Relaxed point defects in ZrO2 (P21/c)

Each is one defect in a periodic cell, named by the atoms that it adds and removes. Nearby atoms may have rearranged, and its site needn't be the most stable one. Unless it was free, the lattice is the bulk crystal's, which may come from another functional.

One interstitial He atom (HeO16Zr8), relaxed in r2SCAN with the lattice free:
25
Lattice="-4.2794 0.0055 -5.2522 -5.1668 -5.2333 0.0191 -5.1835 5.2501 0.0217" pbc="T T T"
O -9.276 3.928 -5.162
O -9.252 -1.317 -5.149
O -7.34 -3.626 -4.555
O -7.421 1.733 -4.489
Zr -10.858 -2.4 -4.169
Zr -10.848 2.817 -4.197
Zr -8.608 0.212 -3.768
Zr -3.439 0.169 -3.778
O -6.827 -0.858 -3.528
O -12.081 -0.918 -3.448
He -8.024 -2.5 -2.907
O -10.2 1.336 -2.771
O -5.006 1.344 -2.79
O -4.547 -1.382 -2.548
O -9.773 -1.323 -2.513
O -7.846 0.856 -1.885
O -2.722 0.792 -1.83
Zr -6.118 -0.25 -1.577
Zr -11.327 -0.241 -1.53
Zr -3.875 -2.9 -1.151
Zr -3.898 2.371 -1.129
O -7.322 -1.745 -0.839
O -7.326 3.449 -0.845
O -5.459 1.233 -0.158
O -5.459 -4.003 -0.147
